Relaxed structures: P63/mmc WSe2(0001) on Fm-3m SnTe(111)

7 cells of WSe2(0001) on 4 of SnTe(111), with [41-50] along [10-1]; the film is strained by +2.7% and +2.7% in the plane and −0.9% along its normal. The learned potential PET-MAD placed the film on the substrate, for up to three pairs of terminations. DFT then relaxed up to 6 Å on each side of the interface, with the rest of the substrate held and the rest of the film rigid, and the same atoms of each slab alone.

The interface (56 Se, 28 Sn, 28 Te and 28 W atoms), relaxed in r2SCAN+rVV10:
140
Lattice="-8.9622 0 0 4.4811 -7.7615 0 0 0 64" pbc="T T F"
Sn -0.058 -5.209 6.629
Sn -2.298 -1.329 6.629
Te 2.212 -6.482 8.1
Te -0.029 -2.602 8.1
Te -2.199 -6.432 8.159
Te -4.44 -2.551 8.159
Sn -2.295 -3.905 9.848
Sn -4.535 -0.024 9.848
Sn 2.21 -3.907 10.155
Sn -0.03 -0.026 10.155
Te -4.503 -5.185 11.818
Te -6.744 -1.305 11.818
Te 0.037 -5.148 11.885
Te -2.204 -1.267 11.885
Sn -2.24 -6.468 13.691
Sn 2.24 -6.468 13.691
Sn -4.481 -2.587 13.691
Sn 0 -2.587 13.691
Te -2.24 -3.881 15.52
Te 2.241 -3.881 15.52
Te -4.481 0 15.52
Te 0 0 15.52
Sn -4.481 -5.174 17.349
Sn 0 -5.174 17.349
Sn -6.722 -1.294 17.349
Sn -2.24 -1.294 17.349
Te -2.24 -6.468 19.179
Te 2.24 -6.468 19.179
Te -4.481 -2.587 19.179
Te 0 -2.587 19.179
Sn -2.24 -3.881 21.008
Sn 2.241 -3.881 21.008
Sn -4.481 0 21.008
Sn 0 0 21.008
Te -4.481 -5.174 22.837
Te 0 -5.174 22.837
Te -6.722 -1.294 22.837
Te -2.24 -1.294 22.837
Sn -2.24 -6.468 24.667
Sn 2.24 -6.468 24.667
Sn -4.481 -2.587 24.667
Sn 0 -2.587 24.667
Te 4.478 -7.76 26.496
Te -2.26 -3.892 26.479
Te 2.227 -3.883 26.48
Te -4.483 -0.015 26.467
Sn -6.696 -1.27 28.146
Sn -4.453 -5.14 28.155
Sn 0.058 -5.145 28.474
Sn -2.186 -1.25 28.495
Te -2.318 -6.486 30.137
Te 0.075 -2.571 30.134
Te 2.236 -6.48 30.22
Te -4.482 -2.632 30.219
Sn -2.1 -3.858 31.539
Sn -0.008 -7.727 31.555
Se -4.327 -7.101 34.431
Se -1.128 -5.976 34.434
Se 2.077 -4.88 34.428
Se -0.483 -2.662 34.446
Se -6.249 -1.557 34.43
Se -3.7 -3.774 34.456
Se -3.023 -0.454 34.454
W -2.407 -7.467 36.065
W 0.797 -6.356 36.067
W -4.974 -5.259 36.079
W -1.77 -4.135 36.083
W 1.438 -3.038 36.077
W -4.331 -1.919 36.076
W -1.109 -0.816 36.089
Se -4.315 -7.097 37.716
Se -1.124 -5.991 37.704
Se 2.072 -4.886 37.712
Se -3.694 -3.771 37.714
Se -0.479 -2.668 37.719
Se -6.248 -1.55 37.708
Se -3.043 -0.443 37.71
Se -2.406 -7.465 40.952
Se 0.795 -6.356 40.952
Se -4.966 -5.247 40.952
Se -1.766 -4.138 40.952
Se 1.435 -3.03 40.952
Se -4.326 -1.921 40.952
Se -1.125 -0.812 40.952
W -4.326 -7.094 42.59
W -1.125 -5.986 42.59
W 2.076 -4.877 42.59
W -3.686 -3.768 42.59
W -0.485 -2.659 42.59
W -6.246 -1.55 42.59
W -3.045 -0.442 42.59
Se -2.406 -7.465 44.228
Se 0.795 -6.356 44.228
Se -4.967 -5.248 44.228
Se -1.766 -4.139 44.228
Se 1.435 -3.03 44.228
Se -4.327 -1.921 44.228
Se -1.126 -0.812 44.228
Se -4.325 -7.099 47.437
Se -1.124 -5.99 47.437
Se 2.077 -4.881 47.437
Se -3.685 -3.772 47.437
Se -0.484 -2.663 47.437
Se -6.245 -1.555 47.437
Se -3.045 -0.446 47.437
W -2.405 -7.468 49.073
W 0.796 -6.359 49.073
W -4.966 -5.25 49.073
W -1.765 -4.142 49.073
W 1.436 -3.033 49.073
W -4.325 -1.924 49.073
W -1.125 -0.815 49.073
Se -4.324 -7.098 50.71
Se -1.123 -5.989 50.71
Se 2.078 -4.881 50.71
Se -3.684 -3.772 50.71
Se -0.483 -2.663 50.71
Se -6.245 -1.554 50.71
Se -3.044 -0.445 50.71
Se -2.415 -7.46 54.039
Se 0.786 -6.352 54.039
Se -4.975 -5.243 54.039
Se -1.774 -4.134 54.039
Se 1.426 -3.025 54.039
Se -4.335 -1.917 54.039
Se -1.134 -0.808 54.039
W -4.335 -7.092 55.673
W -1.134 -5.983 55.673
W 2.067 -4.874 55.673
W -3.694 -3.765 55.673
W -0.494 -2.656 55.673
W -6.255 -1.548 55.673
W -3.054 -0.439 55.673
Se -2.414 -7.461 57.309
Se 0.787 -6.352 57.309
Se -4.974 -5.243 57.309
Se -1.773 -4.134 57.309
Se 1.427 -3.025 57.309
Se -4.334 -1.917 57.309
Se -1.133 -0.808 57.309

The strained slab of P63/mmc WSe2(0001) alone (56 Se and 28 W atoms), relaxed in r2SCAN+rVV10:
84
Lattice="-8.9622 0 0 4.4811 -7.7615 0 0 0 36" pbc="T T F"
Se -4.277 -7.132 6.552
Se -1.076 -6.024 6.552
Se 2.124 -4.914 6.552
Se -3.636 -3.806 6.552
Se -0.436 -2.697 6.552
Se -6.197 -1.588 6.552
Se -2.997 -0.48 6.552
W -2.357 -7.502 8.187
W 0.843 -6.393 8.186
W -4.918 -5.284 8.186
W -1.717 -4.175 8.186
W 1.484 -3.066 8.186
W -4.277 -1.958 8.187
W -1.077 -0.849 8.187
Se -4.277 -7.132 9.822
Se -1.076 -6.023 9.822
Se 2.125 -4.915 9.822
Se -3.636 -3.807 9.822
Se -0.436 -2.698 9.822
Se -6.197 -1.588 9.822
Se -2.997 -0.479 9.822
Se -2.355 -7.514 13.123
Se 0.846 -6.405 13.123
Se -4.915 -5.297 13.123
Se -1.714 -4.188 13.123
Se 1.486 -3.079 13.123
Se -4.275 -1.97 13.123
Se -1.074 -0.862 13.123
W -4.275 -7.144 14.761
W -1.074 -6.035 14.761
W 2.127 -4.926 14.761
W -3.634 -3.818 14.761
W -0.434 -2.709 14.761
W -6.195 -1.6 14.761
W -2.994 -0.491 14.761
Se -2.355 -7.515 16.399
Se 0.846 -6.406 16.399
Se -4.916 -5.297 16.399
Se -1.715 -4.188 16.399
Se 1.486 -3.08 16.399
Se -4.275 -1.971 16.399
Se -1.075 -0.862 16.399
Se -4.274 -7.148 19.607
Se -1.073 -6.039 19.607
Se 2.128 -4.931 19.607
Se -3.634 -3.822 19.607
Se -0.433 -2.713 19.607
Se -6.194 -1.604 19.607
Se -2.994 -0.495 19.607
W -2.354 -7.518 21.244
W 0.847 -6.409 21.244
W -4.915 -5.3 21.244
W -1.714 -4.191 21.244
W 1.487 -3.083 21.244
W -4.274 -1.974 21.244
W -1.074 -0.865 21.244
Se -4.273 -7.148 22.881
Se -1.072 -6.039 22.881
Se 2.128 -4.93 22.881
Se -3.633 -3.821 22.881
Se -0.432 -2.713 22.881
Se -6.194 -1.604 22.881
Se -2.993 -0.495 22.881
Se -2.364 -7.51 26.21
Se 0.837 -6.401 26.21
Se -4.924 -5.293 26.21
Se -1.723 -4.184 26.21
Se 1.477 -3.075 26.21
Se -4.284 -1.966 26.21
Se -1.083 -0.857 26.21
W -4.283 -7.141 27.843
W -1.083 -6.032 27.843
W 2.118 -4.924 27.843
W -3.643 -3.815 27.843
W -0.443 -2.706 27.843
W -6.204 -1.597 27.843
W -3.003 -0.488 27.843
Se -2.363 -7.51 29.48
Se 0.838 -6.401 29.48
Se -4.923 -5.293 29.48
Se -1.722 -4.184 29.48
Se 1.478 -3.075 29.48
Se -4.283 -1.966 29.48
Se -1.082 -0.858 29.48
